Relaxed structures from a DFT study of SiIN(CH3)2 adsorbed on Si-terminated hexagonal MoSi2(10-11)

They can include metastable forms and reference structures, such as a clean host or a free molecule. Learned potentials proposed many of the starting structures, and made any amorphous part.

A slab (C2H6IMo18NSi43), relaxed in rev-vdW-DF2 with the first 27 atoms held:
71
Lattice="10.3614 0 0 -1.1248 10.3002 0 0 0 25" pbc="T T F"
Si 4.466 0.665 6
Si 9.451 2.389 6.018
Si 7.545 4.098 6
Si 2.169 5.822 6.018
Si 0.262 7.532 6
Si 5.248 9.255 6.018
Si 1.502 1.751 6.596
Si 4.58 5.184 6.596
Si 7.659 8.617 6.596
Si 7.383 1.099 7.139
Mo 5.476 2.832 7.148
Si 0.1 4.532 7.139
Mo 8.555 6.265 7.148
Si 3.179 7.965 7.139
Mo 1.273 9.699 7.148
Mo 9.818 0.487 7.717
Mo 2.536 3.92 7.717
Mo 5.614 7.354 7.717
Si 3.408 1.566 8.296
Mo 8.417 3.292 8.287
Si 6.487 4.999 8.296
Mo 1.134 6.726 8.287
Si -0.796 8.433 8.296
Mo 4.213 10.159 8.287
Si 0.491 2.657 8.839
Si 3.57 6.09 8.839
Si 6.649 9.524 8.839
Si 1.372 0.371 9.352
Si 6.355 2.088 9.423
Si 4.476 3.799 9.362
Si 9.443 5.54 9.415
Si 7.549 7.242 9.366
Si 2.169 8.968 9.428
Si 8.761 1.477 10.078
Si 1.482 4.901 10.072
Si 4.571 8.347 10.071
Mo 2.352 2.538 10.532
Mo 5.424 5.994 10.472
Mo 8.498 9.423 10.482
Si 7.359 4.275 10.568
Si 0.078 7.696 10.568
Si 4.254 0.816 10.704
Mo 6.708 0.202 11.167
Mo 9.772 3.642 11.157
Mo 2.508 7.039 11.19
Mo 5.282 3.089 11.604
Mo 8.342 6.486 11.604
Mo 0.994 9.868 11.608
Si 0.285 1.282 11.834
Si 3.409 4.73 11.773
Si 6.473 8.162 11.831
Si 7.667 2.417 12.218
Si 0.382 5.86 12.235
Si 3.419 9.188 12.365
Si 8.794 0.05 12.839
Si 1.346 3.529 12.816
Si 6.358 5.168 12.82
Si 4.632 6.856 12.796
Si 9.305 8.572 12.818
Si 3.343 2.273 12.993
Si 2.694 0.192 13.896
N 3.179 9.583 14.324
H 5.622 0.946 14.386
H 2.116 7.759 14.622
C 5.385 0.057 14.983
C 2.892 8.358 15.121
H 5.16 9.727 15.063
H 3.809 7.756 15.215
H 5.056 0.363 15.989
I 1.524 0.497 16.084
H 2.54 8.654 16.12

A slab (C2H6IMo18NSi43), relaxed in rev-vdW-DF2 with the first 27 atoms held:
71
Lattice="10.3614 0 0 -1.1248 10.3002 0 0 0 25" pbc="T T F"
Si 4.466 0.665 6
Si 9.451 2.389 6.018
Si 7.545 4.098 6
Si 2.169 5.822 6.018
Si 0.262 7.532 6
Si 5.248 9.255 6.018
Si 1.502 1.751 6.596
Si 4.58 5.184 6.596
Si 7.659 8.617 6.596
Si 7.383 1.099 7.139
Mo 5.476 2.832 7.148
Si 0.1 4.532 7.139
Mo 8.555 6.265 7.148
Si 3.179 7.965 7.139
Mo 1.273 9.699 7.148
Mo 9.818 0.487 7.717
Mo 2.536 3.92 7.717
Mo 5.614 7.354 7.717
Si 3.408 1.566 8.296
Mo 8.417 3.292 8.287
Si 6.487 4.999 8.296
Mo 1.134 6.726 8.287
Si -0.796 8.433 8.296
Mo 4.213 10.159 8.287
Si 0.491 2.657 8.839
Si 3.57 6.09 8.839
Si 6.649 9.524 8.839
Si 1.391 0.372 9.365
Si 6.363 2.095 9.438
Si 4.468 3.796 9.369
Si 9.449 5.536 9.428
Si 7.548 7.239 9.373
Si 2.16 8.959 9.421
Si 8.769 1.484 10.084
Si 1.494 4.915 10.08
Si 4.572 8.344 10.086
Mo 2.376 2.554 10.483
Mo 5.423 5.98 10.473
Mo 8.473 9.429 10.498
Si 4.252 0.775 10.578
Si 7.363 4.28 10.562
Si 0.06 7.705 10.573
Mo 9.816 3.629 11.177
Mo 2.494 7.062 11.182
Mo 6.681 0.221 11.268
Mo 5.295 3.04 11.625
Mo 8.332 6.487 11.614
Mo 1.042 9.908 11.581
Si 0.288 1.251 11.834
Si 3.404 4.708 11.825
Si 6.454 8.147 11.836
Si 7.757 2.505 12.237
Si 0.362 5.883 12.239
Si 3.409 9.142 12.388
Si 3.02 1.678 12.802
Si 1.531 3.533 12.848
Si 6.312 5.156 12.829
Si 4.569 6.813 12.789
Si 9.386 8.597 12.826
Si 8.784 0.047 12.884
Si 5.522 1.112 13.39
N 3.709 9.767 14.235
H 5.742 9.125 14.46
H 1.63 10.137 14.583
C 4.795 9.111 15.014
C 2.514 9.772 15.12
H 4.513 8.068 15.224
I 6.532 2.174 15.486
H 2.313 8.741 15.45
H 3.837 0.107 15.997
H 4.934 9.651 15.961

A slab (C2H6IMo18NSi43), relaxed in rev-vdW-DF2 with the first 27 atoms held:
71
Lattice="10.3614 0 0 -1.1248 10.3002 0 0 0 25" pbc="T T F"
Si 4.466 0.665 6
Si 9.451 2.389 6.018
Si 7.545 4.098 6
Si 2.169 5.822 6.018
Si 0.262 7.532 6
Si 5.248 9.255 6.018
Si 1.502 1.751 6.596
Si 4.58 5.184 6.596
Si 7.659 8.617 6.596
Si 7.383 1.099 7.139
Mo 5.476 2.832 7.148
Si 0.1 4.532 7.139
Mo 8.555 6.265 7.148
Si 3.179 7.965 7.139
Mo 1.273 9.699 7.148
Mo 9.818 0.487 7.717
Mo 2.536 3.92 7.717
Mo 5.614 7.354 7.717
Si 3.408 1.566 8.296
Mo 8.417 3.292 8.287
Si 6.487 4.999 8.296
Mo 1.134 6.726 8.287
Si -0.796 8.433 8.296
Mo 4.213 10.159 8.287
Si 0.491 2.657 8.839
Si 3.57 6.09 8.839
Si 6.649 9.524 8.839
Si 1.392 0.367 9.361
Si 6.357 2.096 9.412
Si 4.459 3.806 9.375
Si 9.442 5.544 9.418
Si 7.542 7.24 9.37
Si 2.17 8.972 9.428
Si 8.753 1.478 10.038
Si 1.484 4.908 10.08
Si 4.567 8.341 10.082
Mo 2.354 2.537 10.535
Mo 5.42 5.986 10.467
Mo 8.491 9.429 10.486
Si 7.351 4.272 10.583
Si 0.064 7.688 10.562
Si 4.256 0.845 10.709
Mo 6.723 0.2 11.11
Mo 9.764 3.641 11.122
Mo 2.503 7.046 11.202
Mo 5.339 3.089 11.645
Mo 8.334 6.499 11.604
Mo 0.995 9.878 11.578
Si 0.229 1.292 11.82
Si 3.374 4.669 11.844
Si 6.452 8.158 11.85
Si 7.727 2.375 12.207
Si 0.356 5.865 12.244
Si 3.377 9.232 12.307
Si 8.746 0.031 12.848
Si 1.329 3.52 12.804
Si 6.335 5.229 12.806
Si 4.58 6.856 12.809
Si 9.348 8.576 12.822
Si 2.45 1.476 13.094
Si 4.479 2.422 13.86
I 4.052 9.923 14.79
H 6.344 3.983 15.258
N 4.448 3.067 15.446
H 2.579 2.231 15.958
C 5.602 3.739 16.031
C 3.458 2.676 16.441
H 5.293 4.679 16.521
H 6.09 3.095 16.787
H 3.131 3.562 17.012
H 3.876 1.94 17.154

A slab (C2H6IMo18NSi43), relaxed in rev-vdW-DF2 with the first 27 atoms held:
71
Lattice="10.3614 0 0 -1.1248 10.3002 0 0 0 25" pbc="T T F"
Si 4.466 0.665 6
Si 9.451 2.389 6.018
Si 7.545 4.098 6
Si 2.169 5.822 6.018
Si 0.262 7.532 6
Si 5.248 9.255 6.018
Si 1.502 1.751 6.596
Si 4.58 5.184 6.596
Si 7.659 8.617 6.596
Si 7.383 1.099 7.139
Mo 5.476 2.832 7.148
Si 0.1 4.532 7.139
Mo 8.555 6.265 7.148
Si 3.179 7.965 7.139
Mo 1.273 9.699 7.148
Mo 9.818 0.487 7.717
Mo 2.536 3.92 7.717
Mo 5.614 7.354 7.717
Si 3.408 1.566 8.296
Mo 8.417 3.292 8.287
Si 6.487 4.999 8.296
Mo 1.134 6.726 8.287
Si -0.796 8.433 8.296
Mo 4.213 10.159 8.287
Si 0.491 2.657 8.839
Si 3.57 6.09 8.839
Si 6.649 9.524 8.839
Si 1.385 0.365 9.371
Si 6.362 2.12 9.413
Si 4.467 3.804 9.378
Si 9.448 5.518 9.43
Si 7.574 7.219 9.354
Si 2.152 8.972 9.436
Si 8.76 1.478 10.082
Si 1.49 4.926 10.094
Si 4.516 8.337 10.056
Mo 2.35 2.558 10.467
Mo 5.431 6.006 10.483
Mo 8.466 9.416 10.544
Si 4.263 0.827 10.591
Si 7.371 4.246 10.609
Si 0.094 7.693 10.583
Mo 6.673 0.204 11.057
Mo 9.804 3.602 11.2
Mo 2.533 7.054 11.238
Mo 5.275 3.046 11.609
Mo 8.36 6.461 11.621
Si 6.464 8.123 11.601
Mo 1.065 9.931 11.616
Si 0.342 1.269 11.765
Si 3.378 4.66 11.823
Si 7.681 2.302 12.26
Si 0.396 5.843 12.262
Si 3.456 9.35 12.364
Si 3.211 1.755 12.795
Si 1.468 3.411 12.843
Si 6.369 5.086 12.821
Si 4.608 6.757 12.804
Si -0.875 8.576 12.805
Si 7.372 10.254 12.949
Si 5.812 8.615 13.926
H 5.971 1.135 14.235
N 4.12 9.428 14.271
H 3.09 7.614 14.77
C 5.429 0.461 14.91
H 4.447 0.901 15.137
C 3.198 8.641 15.144
H 2.21 9.128 15.123
H 5.992 0.33 15.848
I 6.574 7.839 16.196
H 3.588 8.615 16.171
